Relaxed point defects in NbSb2O5Cl (P-1)

Each is one defect in a periodic cell, named by the atoms that it adds and removes. Nearby atoms may have rearranged, and its site needn't be the most stable one. Unless it was free, the lattice is the bulk crystal's, which may come from another functional.

One O vacancy (Cl12Nb12O59Sb24, charge +2), loosely relaxed in r2SCAN+rVV10:
107
Lattice="8.0564 -3.9853 0.09 -7.8588 -7.6468 0.0289 -1.5536 -4.0874 -18.0761" pbc="T T T"
O -1.641 -5.047 -17.286
O -5.545 -8.882 -17.196
O -1.444 -12.814 -17.109
O -5.498 -12.735 -17.124
O 2.486 -8.985 -17.099
O -1.551 -8.912 -17.084
Nb -1.828 -6.959 -16.752
Nb -1.72 -14.74 -16.69
Nb -1.752 -10.859 -16.69
O 0.435 -10.863 -16.681
Nb 2.239 -10.912 -16.669
Nb -5.776 -10.789 -16.699
O 0.351 -7.014 -16.706
Nb 2.164 -7.022 -16.723
O 4.33 -7.009 -16.724
O -3.558 -10.854 -16.645
O -7.593 -10.785 -16.621
O -3.645 -6.989 -16.574
O -1.496 -6.533 -14.869
O -1.433 -11.065 -14.771
O -5.456 -10.787 -14.79
O 6.243 -7.484 -14.825
O 2.421 -7.12 -14.795
O 2.338 -11.189 -14.721
Sb -0.526 -4.93 -14.136
Sb -4.257 -8.311 -13.932
Sb 3.78 -8.327 -13.871
Sb -0.116 -12.246 -13.831
Sb -4.211 -12.071 -13.824
Sb 0.111 -8.524 -13.694
O 2.076 -8.803 -12.702
O -3.853 -6.794 -12.662
O 0.218 -6.76 -12.689
O -1.862 -4.889 -12.662
O 0.234 -10.633 -12.632
O -5.724 -8.79 -12.62
O -1.608 -8.733 -12.615
O 4.144 -6.816 -12.619
O 2.135 -4.695 -12.574
O -1.648 -12.56 -12.526
O -3.685 -10.59 -12.507
Sb -1.859 -10.42 -11.494
Sb -2.204 -6.518 -11.502
Sb 5.727 -6.568 -11.39
Sb 1.75 -6.295 -11.397
Sb 1.97 -10.36 -11.339
Sb -5.517 -10.159 -11.163
Cl 4.217 -8.869 -10.163
Cl 0.191 -4.833 -10.195
Cl 0.5 -12.712 -10.149
Cl 0.383 -8.833 -10.099
Cl -3.732 -8.738 -10.055
Cl 4.299 -5.045 -10.065
Cl -5.555 -10.74 -7.86
Cl 2.327 -6.956 -7.862
Cl -1.666 -6.902 -7.906
Cl -5.648 -6.842 -7.905
Cl -1.733 -3.027 -7.943
Cl -1.593 -10.781 -7.842
Sb -3.226 -5.332 -6.565
Sb 0.824 -9.263 -6.494
Sb -3.166 -9.227 -6.51
Sb -7.165 -9.134 -6.536
Sb 4.749 -5.452 -6.512
Sb 0.752 -5.39 -6.537
O -5.512 -8.873 -5.358
O -1.577 -5.048 -5.382
O 0.381 -3.127 -5.367
O -3.49 -10.854 -5.306
O 0.5 -10.916 -5.306
O 2.461 -8.998 -5.299
O -1.523 -8.944 -5.322
O 4.434 -7.078 -5.302
O -3.541 -6.953 -5.35
O 0.43 -7.02 -5.339
O 6.4 -5.182 -5.328
O 2.393 -5.116 -5.344
Sb -5.136 -7.301 -4.168
Sb -1.216 -3.475 -4.189
Sb 2.763 -3.544 -4.158
Sb -1.092 -11.251 -4.11
Sb -1.159 -7.363 -4.143
Sb 2.842 -7.423 -4.113
O -7.799 -8.523 -3.213
O -3.78 -8.544 -3.156
O -3.861 -4.683 -3.195
O 0.149 -4.726 -3.162
O 0.19 -8.604 -3.13
O 4.094 -4.811 -3.142
Nb 0.291 -0.989 -1.362
O -5.754 -8.696 -1.283
Nb -3.572 -8.681 -1.277
Nb 0.426 -8.735 -1.255
O -1.82 -4.867 -1.262
Nb 0.351 -4.863 -1.289
Nb 4.346 -4.918 -1.269
O 6.162 -4.946 -1.263
Nb -3.637 -4.818 -1.316
O 2.242 -8.755 -1.219
O -1.757 -8.723 -1.217
O 2.166 -4.908 -1.208
O 0.221 -10.673 -0.766
O -3.876 -6.746 -0.786
O 4.058 -2.974 -0.789
O 0.041 -2.925 -0.801
O 4.162 -6.854 -0.726
O 0.125 -6.791 -0.745

One O vacancy (Cl12Nb12O59Sb24), loosely relaxed in r2SCAN+rVV10:
107
Lattice="8.0564 -3.9853 0.09 -7.8588 -7.6468 0.0289 -1.5536 -4.0874 -18.0761" pbc="T T T"
O 2.482 -8.976 -17.153
O -5.503 -8.867 -17.187
O -1.516 -8.921 -17.176
O -1.574 -5.037 -17.2
O -1.454 -12.795 -17.137
O -5.442 -12.746 -17.145
O -3.616 -6.934 -16.76
O 0.445 -10.873 -16.671
Nb 2.265 -10.903 -16.657
Nb -5.726 -10.799 -16.691
O -3.545 -10.813 -16.663
Nb -1.727 -10.848 -16.694
O -7.54 -10.746 -16.725
O 4.381 -7.052 -16.667
Nb -1.8 -6.965 -16.715
O 0.378 -7.005 -16.697
Nb 2.196 -7.031 -16.682
Nb -1.66 -14.723 -16.62
O -1.483 -11.002 -14.788
O 2.508 -10.989 -14.769
O -5.508 -10.934 -14.796
O 2.429 -7.192 -14.799
O -1.606 -7.134 -14.83
O -1.409 -14.784 -14.732
Sb -4.225 -8.28 -13.862
Sb -0.24 -8.334 -13.851
Sb -4.116 -12.177 -13.835
Sb -0.188 -12.212 -13.79
Sb 3.778 -8.442 -13.812
Sb -0.219 -4.308 -13.785
O -5.814 -8.607 -12.681
O -3.833 -6.708 -12.667
O 2.192 -4.954 -12.667
O -1.869 -4.802 -12.685
O -1.759 -12.633 -12.609
O 0.215 -10.654 -12.615
O -3.763 -10.605 -12.648
O 2.192 -8.765 -12.606
O -1.818 -8.674 -12.631
O 4.122 -6.873 -12.593
O 0.159 -6.786 -12.65
Sb -6.295 -10.346 -11.597
Sb 1.824 -6.573 -11.489
Sb -2.162 -6.429 -11.493
Sb 1.856 -10.423 -11.422
Sb -2.168 -10.279 -11.418
Sb 5.733 -6.579 -11.394
Cl 0.229 -4.902 -10.174
Cl 0.326 -12.728 -10.103
Cl 4.29 -8.856 -10.06
Cl -3.703 -8.754 -10.125
Cl 0.271 -8.839 -10.103
Cl 4.217 -5.043 -10.095
Cl -5.657 -6.859 -7.896
Cl -1.642 -6.897 -7.865
Cl -1.715 -3.029 -7.891
Cl -1.591 -10.796 -7.82
Cl -5.579 -10.73 -7.848
Cl 2.331 -6.96 -7.836
Sb 0.836 -9.277 -6.485
Sb -7.145 -9.169 -6.535
Sb -3.156 -9.222 -6.507
Sb 4.767 -5.45 -6.486
Sb 0.774 -5.397 -6.519
Sb -3.215 -5.341 -6.549
O -1.584 -5.061 -5.354
O 0.384 -3.14 -5.352
O 0.513 -10.901 -5.279
O -3.484 -10.844 -5.302
O 2.474 -8.998 -5.293
O -5.507 -8.885 -5.345
O -1.518 -8.94 -5.316
O 4.44 -7.079 -5.287
O -3.546 -6.968 -5.346
O 0.447 -7.021 -5.314
O 6.403 -5.173 -5.297
O 2.411 -5.118 -5.325
Sb -1.199 -3.498 -4.158
Sb -1.065 -11.255 -4.078
Sb -1.135 -7.379 -4.118
Sb 2.859 -7.439 -4.093
Sb -5.127 -7.322 -4.148
Sb 2.794 -3.553 -4.131
O -3.78 -8.564 -3.154
O -7.77 -8.508 -3.18
O -3.85 -4.701 -3.196
O 0.15 -4.742 -3.173
O 0.214 -8.623 -3.132
O 4.145 -4.794 -3.147
O -5.725 -8.663 -1.267
Nb -3.548 -8.69 -1.264
Nb 0.382 -4.86 -1.283
O 2.199 -4.9 -1.265
Nb 4.379 -4.919 -1.257
Nb -3.613 -4.815 -1.305
O -1.796 -4.846 -1.291
Nb 0.317 -0.984 -1.318
O 2.264 -8.774 -1.22
O -1.731 -8.718 -1.246
Nb 0.447 -8.748 -1.241
O 6.197 -4.951 -1.239
O 4.159 -6.85 -0.772
O 0.16 -6.794 -0.783
O -3.827 -6.742 -0.803
O 4.094 -2.971 -0.8
O 0.101 -2.914 -0.831
O 0.228 -10.67 -0.746

One O vacancy (Cl12Nb12O59Sb24, charge +1, atomic moments summing to 0.9 μB), loosely relaxed in r2SCAN+rVV10:
107
Lattice="8.0564 -3.9853 0.09 -7.8588 -7.6468 0.0289 -1.5536 -4.0874 -18.0761" pbc="T T T"
O -5.497 -12.756 -17.179
O -1.482 -12.809 -17.157
O 2.399 -8.96 -17.166
O -5.589 -8.893 -17.21
O -1.578 -8.914 -17.173
O -1.6 -5.005 -17.211
O 0.3 -6.962 -16.754
O -3.65 -6.921 -16.761
Nb -1.812 -14.711 -16.731
O 0.449 -10.877 -16.671
Nb -5.319 -10.803 -16.738
Nb -1.793 -6.974 -16.71
Nb 2.119 -7.039 -16.69
Nb 2.357 -10.904 -16.646
Nb -1.495 -10.831 -16.632
O 4.272 -7.034 -16.467
O -3.52 -10.798 -16.397
O -6.228 -10.898 -15.125
O -1.033 -14.711 -15.009
O 2.528 -10.999 -14.752
O -1.613 -7.171 -14.826
O 2.249 -7.244 -14.79
O -1.43 -10.995 -14.747
Sb 0.007 -4.346 -14.042
Sb 3.658 -8.465 -13.853
Sb -4.136 -8.258 -13.871
Sb -0.079 -12.257 -13.791
Sb -0.248 -8.37 -13.801
Sb -3.862 -12.453 -13.602
O -1.795 -12.75 -12.768
O -3.744 -6.649 -12.765
O -7.65 -10.507 -12.692
O 4.154 -6.803 -12.714
O 2.148 -4.92 -12.698
O -1.82 -4.64 -12.731
O -3.735 -10.725 -12.584
O 2.154 -8.785 -12.596
O -1.852 -8.727 -12.61
O -5.672 -8.632 -12.633
O 0.082 -6.803 -12.595
O 0.225 -10.728 -12.535
Sb -2.101 -6.321 -11.589
Sb -6.004 -10.272 -11.467
Sb 5.875 -6.753 -11.485
Sb 1.84 -10.406 -11.351
Sb 1.745 -6.477 -11.417
Sb -2.143 -10.307 -11.349
Cl 4.299 -8.745 -10.157
Cl 4.19 -5.059 -10.171
Cl 0.401 -12.716 -10.103
Cl 0.262 -8.844 -10.086
Cl -3.675 -8.748 -10.12
Cl 0.223 -4.89 -10.149
Cl -1.632 -10.797 -7.852
Cl -5.61 -10.73 -7.867
Cl 2.29 -6.959 -7.866
Cl -1.687 -6.888 -7.902
Cl -5.667 -6.837 -7.922
Cl -1.736 -3.018 -7.929
Sb -7.187 -9.158 -6.575
Sb -3.207 -9.221 -6.553
Sb 0.731 -5.395 -6.559
Sb 4.734 -5.447 -6.551
Sb -3.258 -5.329 -6.598
Sb 0.794 -9.266 -6.523
O -5.547 -8.875 -5.38
O -1.569 -8.935 -5.36
O -3.583 -6.952 -5.382
O 0.4 -7.021 -5.352
O -1.623 -5.054 -5.396
O 2.363 -5.12 -5.355
O 0.346 -3.127 -5.382
O 0.471 -10.891 -5.311
O -3.526 -10.841 -5.338
O 2.429 -8.989 -5.33
O 4.403 -7.07 -5.331
O 6.362 -5.164 -5.345
Sb -1.204 -7.356 -4.179
Sb 2.81 -7.415 -4.153
Sb -5.176 -7.299 -4.2
Sb -1.253 -3.48 -4.211
Sb 2.744 -3.543 -4.18
Sb -1.128 -11.233 -4.137
O 0.132 -8.618 -3.159
O -7.847 -8.491 -3.196
O -3.83 -8.547 -3.186
O 4.093 -4.784 -3.166
O -3.907 -4.694 -3.232
O 0.075 -4.731 -3.192
Nb -3.699 -4.797 -1.351
Nb 0.244 -0.997 -1.352
O -5.791 -8.667 -1.291
Nb -3.631 -8.71 -1.306
Nb 0.372 -8.705 -1.283
O -1.88 -4.879 -1.286
Nb 0.301 -4.855 -1.311
O 2.123 -4.897 -1.275
Nb 4.305 -4.915 -1.284
O 2.195 -8.757 -1.246
O -1.803 -8.729 -1.228
O 6.131 -4.894 -1.209
O 0.103 -6.787 -0.787
O 4.129 -6.848 -0.787
O -3.918 -6.748 -0.79
O 4.032 -2.971 -0.809
O 0.02 -2.909 -0.846
O 0.226 -10.656 -0.715

One O vacancy (Cl12Nb12O59Sb24, charge -2), loosely relaxed in r2SCAN+rVV10:
107
Lattice="8.0564 -3.9853 0.09 -7.8588 -7.6468 0.0289 -1.5536 -4.0874 -18.0761" pbc="T T T"
O -5.464 -12.767 -17.182
O 2.476 -8.98 -17.18
O -5.484 -8.855 -17.21
O -1.602 -8.914 -17.188
O -1.57 -5.025 -17.209
O -1.466 -12.8 -17.087
O 0.435 -10.857 -16.761
Nb 2.272 -10.911 -16.672
Nb -5.678 -10.797 -16.671
O 4.387 -7.062 -16.709
Nb -1.789 -6.962 -16.721
O 0.372 -7.025 -16.719
Nb 2.206 -7.041 -16.71
O -3.623 -6.906 -16.69
Nb -1.656 -14.721 -16.579
Nb -1.681 -10.837 -16.624
O -3.552 -10.843 -16.481
O -7.487 -10.749 -16.335
O 2.393 -11.064 -14.772
O -1.353 -10.87 -14.757
O 2.442 -7.17 -14.818
O -1.544 -7.099 -14.835
O 6.278 -7.291 -14.706
Sb -4.37 -11.993 -14.194
Sb -4.283 -8.375 -13.929
Sb -0.193 -8.369 -13.898
Sb -0.335 -4.525 -13.894
Sb -0.064 -12.229 -13.798
Sb 3.805 -8.408 -13.847
O -3.807 -10.527 -12.826
O 2.03 -4.814 -12.78
O -7.826 -10.578 -12.681
O -5.886 -8.72 -12.741
O -1.776 -8.723 -12.716
O -3.869 -6.807 -12.697
O 0.178 -6.81 -12.691
O -1.903 -4.892 -12.67
O -1.665 -12.536 -12.592
O 0.261 -10.658 -12.594
O 2.216 -8.754 -12.622
O 4.142 -6.888 -12.614
Sb -2.161 -10.418 -11.622
Sb 1.856 -6.467 -11.587
Sb -6.157 -10.342 -11.502
Sb -2.234 -6.546 -11.511
Sb 5.79 -6.544 -11.5
Sb 1.892 -10.355 -11.406
Cl -3.75 -8.808 -10.182
Cl 0.234 -4.946 -10.166
Cl 4.199 -4.949 -10.185
Cl 0.378 -12.737 -10.054
Cl 4.291 -8.933 -10.061
Cl 0.335 -8.821 -10.106
Cl -5.663 -6.844 -7.863
Cl -1.746 -3.01 -7.883
Cl -1.61 -10.766 -7.811
Cl -5.592 -10.717 -7.821
Cl -1.659 -6.893 -7.84
Cl 2.339 -6.931 -7.823
Sb 0.822 -9.263 -6.461
Sb -3.166 -9.201 -6.473
Sb -7.159 -9.145 -6.5
Sb 0.766 -5.385 -6.49
Sb -3.229 -5.326 -6.502
Sb 4.754 -5.439 -6.445
O 0.492 -10.884 -5.271
O -3.499 -10.824 -5.283
O 2.463 -8.979 -5.284
O -5.52 -8.865 -5.321
O -1.518 -8.922 -5.293
O 4.424 -7.071 -5.261
O -3.558 -6.953 -5.32
O 0.442 -7.013 -5.294
O 6.4 -5.157 -5.274
O 2.404 -5.097 -5.312
O -1.586 -5.048 -5.323
O 0.373 -3.126 -5.337
Sb -1.115 -7.391 -4.064
Sb -5.121 -7.323 -4.096
Sb 2.792 -3.552 -4.094
Sb -1.177 -3.509 -4.104
Sb -1.057 -11.257 -4.035
Sb 2.853 -7.453 -4.048
O -7.741 -8.476 -3.184
O -3.76 -8.541 -3.159
O 4.151 -4.792 -3.168
O -3.879 -4.729 -3.198
O 0.196 -4.719 -3.182
O 0.249 -8.617 -3.114
O -1.773 -4.842 -1.367
O -1.707 -8.732 -1.269
O -5.702 -8.637 -1.296
Nb 0.377 -4.868 -1.256
O 2.212 -4.913 -1.28
Nb 4.381 -4.926 -1.259
O 6.224 -4.909 -1.281
Nb -3.609 -4.819 -1.283
Nb 0.318 -0.971 -1.293
Nb -3.543 -8.702 -1.239
Nb 0.45 -8.73 -1.192
O 2.283 -8.749 -1.2
O 0.16 -6.79 -0.764
O 4.242 -6.848 -0.791
O 4.114 -2.975 -0.822
O 0.135 -2.902 -0.824
O 0.324 -10.654 -0.685
O -3.733 -6.743 -0.739

One O vacancy (Cl12Nb12O59Sb24, charge -1, atomic moments summing to 0.8 μB), loosely relaxed in r2SCAN+rVV10:
107
Lattice="8.0564 -3.9853 0.09 -7.8588 -7.6468 0.0289 -1.5536 -4.0874 -18.0761" pbc="T T T"
O -5.422 -12.792 -17.179
O 2.508 -8.975 -17.175
O -1.557 -8.912 -17.183
O -5.475 -8.815 -17.22
O -1.538 -5.03 -17.203
O -1.44 -12.791 -17.088
O 0.44 -10.837 -16.764
Nb 2.263 -10.906 -16.654
O 4.401 -7.068 -16.722
Nb -1.793 -6.961 -16.709
O 0.38 -7.027 -16.726
Nb 2.203 -7.039 -16.693
O -3.613 -6.888 -16.708
Nb -1.65 -14.723 -16.577
Nb -5.697 -10.8 -16.648
Nb -1.696 -10.84 -16.628
O -3.535 -10.825 -16.547
O -7.511 -10.73 -16.382
O 2.41 -11.042 -14.768
O -1.374 -10.881 -14.77
O 2.452 -7.161 -14.81
O -1.54 -7.097 -14.838
O 6.291 -7.288 -14.718
Sb -4.41 -11.972 -14.157
Sb -4.282 -8.387 -13.909
Sb -0.187 -8.37 -13.872
Sb -0.329 -4.529 -13.871
Sb -0.073 -12.236 -13.779
Sb 3.81 -8.413 -13.819
O -3.807 -10.511 -12.807
O -7.841 -10.575 -12.664
O -5.902 -8.724 -12.745
O -1.78 -8.712 -12.704
O -3.881 -6.815 -12.683
O 0.181 -6.8 -12.682
O -1.915 -4.899 -12.676
O 2.021 -4.812 -12.749
O -1.68 -12.524 -12.581
O 0.258 -10.648 -12.602
O 2.21 -8.747 -12.613
O 4.137 -6.876 -12.604
Sb -2.165 -10.404 -11.591
Sb 1.848 -6.473 -11.553
Sb -6.176 -10.33 -11.479
Sb -2.242 -6.543 -11.498
Sb 5.778 -6.53 -11.474
Sb 1.881 -10.347 -11.395
Cl -3.762 -8.796 -10.176
Cl 0.221 -4.94 -10.164
Cl 4.195 -4.943 -10.173
Cl 0.367 -12.725 -10.053
Cl 4.283 -8.928 -10.065
Cl 0.328 -8.818 -10.105
Cl -5.653 -6.856 -7.87
Cl -1.651 -6.904 -7.851
Cl -1.735 -3.021 -7.891
Cl -1.596 -10.777 -7.818
Cl -5.584 -10.725 -7.83
Cl 2.35 -6.944 -7.834
Sb 0.838 -9.274 -6.478
Sb -7.146 -9.156 -6.516
Sb -3.153 -9.214 -6.497
Sb 4.764 -5.451 -6.468
Sb 0.781 -5.396 -6.515
Sb -3.218 -5.337 -6.527
O 0.504 -10.893 -5.275
O -3.485 -10.83 -5.29
O 2.471 -8.99 -5.286
O -5.511 -8.875 -5.325
O -1.513 -8.931 -5.304
O 4.437 -7.08 -5.271
O -3.545 -6.96 -5.326
O 0.452 -7.017 -5.306
O 6.403 -5.167 -5.28
O -1.581 -5.057 -5.336
O 2.412 -5.104 -5.323
O 0.383 -3.133 -5.34
Sb -1.061 -11.252 -4.057
Sb -1.119 -7.382 -4.095
Sb 2.86 -7.449 -4.065
Sb -5.117 -7.319 -4.115
Sb -1.185 -3.505 -4.13
Sb 2.795 -3.549 -4.117
O -7.755 -8.486 -3.172
O 4.144 -4.798 -3.157
O -3.879 -4.725 -3.182
O 0.176 -4.735 -3.17
O 0.238 -8.617 -3.114
O -3.77 -8.542 -3.138
O -5.707 -8.647 -1.274
Nb 0.389 -4.866 -1.266
O 2.205 -4.911 -1.261
Nb 4.397 -4.922 -1.263
O 6.218 -4.912 -1.255
Nb -3.6 -4.82 -1.277
O -1.78 -4.839 -1.33
Nb 0.335 -0.972 -1.301
O 2.276 -8.757 -1.192
Nb -3.527 -8.696 -1.234
O -1.707 -8.749 -1.246
Nb 0.458 -8.732 -1.211
O 0.142 -6.791 -0.786
O 4.202 -6.841 -0.807
O -3.787 -6.743 -0.756
O 4.088 -2.977 -0.835
O 0.11 -2.905 -0.835
O 0.297 -10.659 -0.702

One O vacancy (Cl12Nb12O59Sb24, charge +2), loosely relaxed in HSE06:
107
Lattice="8.0564 -3.9853 0.09 -7.8588 -7.6468 0.0289 -1.5536 -4.0874 -18.0761" pbc="T T T"
O -1.64 -5.046 -17.292
O -5.547 -8.879 -17.198
O -1.455 -12.814 -17.114
O -5.5 -12.733 -17.13
O 2.476 -8.984 -17.107
O -1.55 -8.911 -17.086
Nb -1.83 -6.96 -16.767
Nb -1.728 -14.742 -16.704
Nb -1.754 -10.861 -16.702
O 0.45 -10.867 -16.672
Nb 2.237 -10.912 -16.68
Nb -5.781 -10.789 -16.712
O 0.367 -7.015 -16.717
Nb 2.16 -7.022 -16.741
O 4.341 -7.015 -16.725
O -3.54 -10.851 -16.645
O -7.577 -10.78 -16.641
O -3.625 -6.986 -16.607
O 6.259 -7.486 -14.857
O -1.492 -6.518 -14.901
O -1.431 -11.068 -14.795
O -5.464 -10.792 -14.817
O 2.42 -7.118 -14.823
O 2.377 -11.162 -14.749
Sb -0.554 -4.92 -14.155
Sb -4.266 -8.263 -13.92
Sb 3.735 -8.293 -13.868
Sb -0.15 -12.212 -13.828
Sb -4.256 -12.036 -13.818
Sb 0.082 -8.491 -13.679
O 2.045 -8.789 -12.719
O -3.856 -6.76 -12.676
O 0.206 -6.75 -12.694
O -1.865 -4.868 -12.678
O 0.223 -10.622 -12.638
O -5.718 -8.762 -12.63
O -1.616 -8.74 -12.622
O 4.128 -6.8 -12.63
O 2.107 -4.685 -12.59
O -1.654 -12.531 -12.526
O -3.698 -10.579 -12.507
Sb -1.899 -10.39 -11.517
Sb -2.254 -6.441 -11.508
Sb 1.91 -10.323 -11.358
Sb 5.682 -6.525 -11.417
Sb 1.701 -6.247 -11.418
Sb -5.532 -10.082 -11.164
Cl 0.52 -12.688 -10.174
Cl 4.224 -8.844 -10.186
Cl 0.172 -4.808 -10.22
Cl 0.382 -8.842 -10.11
Cl -3.756 -8.72 -10.072
Cl 4.291 -5.042 -10.085
Cl -5.561 -10.744 -7.866
Cl 2.327 -6.963 -7.856
Cl -1.666 -6.908 -7.9
Cl -5.644 -6.844 -7.9
Cl -1.73 -3.03 -7.94
Cl -1.597 -10.791 -7.836
Sb -3.124 -9.281 -6.493
Sb 0.869 -9.321 -6.475
Sb -7.119 -9.189 -6.518
Sb 0.796 -5.45 -6.519
Sb 4.795 -5.51 -6.496
Sb -3.182 -5.385 -6.544
O -5.498 -8.892 -5.354
O -1.564 -5.067 -5.376
O 0.394 -3.145 -5.362
O -3.481 -10.874 -5.303
O 0.511 -10.935 -5.299
O -1.514 -8.965 -5.317
O 2.475 -9.019 -5.292
O 4.446 -7.101 -5.298
O -3.53 -6.971 -5.342
O 0.44 -7.044 -5.332
O 6.411 -5.203 -5.323
O 2.403 -5.139 -5.338
Sb -5.102 -7.343 -4.173
Sb 2.798 -3.589 -4.162
Sb -1.179 -3.517 -4.194
Sb -1.061 -11.292 -4.117
Sb 2.875 -7.465 -4.118
Sb -1.127 -7.404 -4.149
O -7.809 -8.523 -3.178
O -3.87 -4.684 -3.158
O 0.184 -8.605 -3.094
O -3.786 -8.544 -3.121
O 4.09 -4.812 -3.107
O 0.138 -4.73 -3.127
O -5.768 -8.689 -1.274
Nb -3.568 -8.677 -1.258
O -1.835 -4.862 -1.25
Nb 0.354 -4.861 -1.269
Nb -3.633 -4.815 -1.295
Nb 0.296 -0.987 -1.343
O 2.226 -8.753 -1.204
O -1.773 -8.713 -1.208
Nb 0.43 -8.734 -1.234
O 2.15 -4.9 -1.205
Nb 4.351 -4.917 -1.248
O 6.146 -4.945 -1.246
O 0.218 -10.672 -0.753
O -3.87 -6.743 -0.772
O 4.062 -2.972 -0.775
O 0.049 -2.924 -0.792
O 4.157 -6.852 -0.713
O 0.13 -6.789 -0.728

One O vacancy (Cl12Nb12O59Sb24, charge +1, atomic moments summing to 0.5 μB), loosely relaxed in HSE06:
107
Lattice="8.0564 -3.9853 0.09 -7.8588 -7.6468 0.0289 -1.5536 -4.0874 -18.0761" pbc="T T T"
O -1.467 -12.812 -17.156
O -5.483 -12.743 -17.156
O -5.534 -8.879 -17.201
O -1.542 -8.936 -17.165
O -1.609 -5.056 -17.227
O 2.452 -8.98 -17.124
Nb -1.714 -14.736 -16.695
Nb -1.745 -10.868 -16.713
O 0.45 -10.884 -16.672
Nb 2.242 -10.912 -16.672
O -7.559 -10.773 -16.66
Nb -5.761 -10.799 -16.714
O -3.536 -10.842 -16.666
O -3.626 -6.952 -16.701
Nb -1.828 -6.978 -16.744
O 0.367 -7.01 -16.68
Nb 2.165 -7.023 -16.713
O 4.355 -7.05 -16.74
O -1.597 -7.111 -14.859
O -1.439 -11.066 -14.815
O 2.444 -11.112 -14.771
O -5.482 -10.878 -14.833
O 6.309 -7.205 -14.83
O 2.449 -7.091 -14.83
Sb -4.209 -8.249 -13.924
Sb -0.217 -8.235 -13.907
Sb -0.153 -12.209 -13.805
Sb -4.211 -12.097 -13.82
Sb 3.745 -8.313 -13.83
Sb -0.386 -4.264 -13.839
O -1.725 -8.757 -12.695
O 2.18 -8.731 -12.654
O -3.824 -6.735 -12.706
O 0.113 -6.688 -12.706
O -1.946 -4.798 -12.709
O 2.122 -4.798 -12.651
O 0.202 -10.676 -12.581
O -5.691 -8.72 -12.647
O 4.154 -6.774 -12.627
O -1.685 -12.494 -12.53
O -3.721 -10.616 -12.522
Sb -1.87 -10.397 -11.564
Sb -2.223 -6.388 -11.536
Sb 1.686 -6.351 -11.48
Sb 1.885 -10.28 -11.426
Sb 5.704 -6.518 -11.405
Sb -5.539 -10.073 -11.205
Cl 0.167 -4.845 -10.247
Cl 0.537 -12.721 -10.131
Cl 0.33 -8.818 -10.134
Cl 4.301 -8.833 -10.128
Cl -3.811 -8.721 -10.069
Cl 4.271 -5.045 -10.073
Cl -1.673 -6.928 -7.873
Cl -5.652 -6.846 -7.874
Cl -1.719 -3.035 -7.903
Cl -5.574 -10.766 -7.837
Cl -1.596 -10.795 -7.815
Cl 2.324 -6.974 -7.832
Sb -3.125 -9.291 -6.487
Sb 0.871 -9.331 -6.468
Sb -7.122 -9.216 -6.517
Sb 0.799 -5.458 -6.511
Sb 4.801 -5.515 -6.488
Sb -3.192 -5.401 -6.539
O -1.58 -5.086 -5.361
O 0.383 -3.163 -5.354
O -3.482 -10.882 -5.291
O 0.514 -10.936 -5.28
O -1.524 -8.972 -5.305
O 2.476 -9.019 -5.284
O -5.511 -8.91 -5.339
O 4.445 -7.103 -5.288
O -3.545 -6.985 -5.337
O 0.437 -7.047 -5.317
O 6.412 -5.202 -5.31
O 2.403 -5.147 -5.325
Sb -5.111 -7.362 -4.161
Sb -1.184 -3.54 -4.178
Sb -1.053 -11.301 -4.098
Sb 2.878 -7.471 -4.107
Sb -1.127 -7.416 -4.136
Sb 2.807 -3.604 -4.145
O -3.869 -4.689 -3.159
O 0.051 -0.887 -3.186
O -3.802 -8.565 -3.123
O 0.188 -8.623 -3.107
O 4.114 -4.812 -3.104
O 0.126 -4.749 -3.138
O -5.765 -8.68 -1.267
Nb -3.566 -8.689 -1.255
O -1.834 -4.856 -1.269
Nb 0.362 -4.872 -1.271
Nb -3.63 -4.815 -1.291
Nb 0.298 -1.002 -1.32
Nb 0.433 -8.75 -1.242
O 2.229 -8.773 -1.216
O -1.77 -8.727 -1.236
O 6.152 -4.952 -1.221
O 2.158 -4.909 -1.24
Nb 4.356 -4.919 -1.236
O 0.222 -10.684 -0.754
O 0.14 -6.804 -0.762
O -3.853 -6.746 -0.787
O 4.061 -2.975 -0.784
O 0.076 -2.932 -0.809
O 4.146 -6.854 -0.73
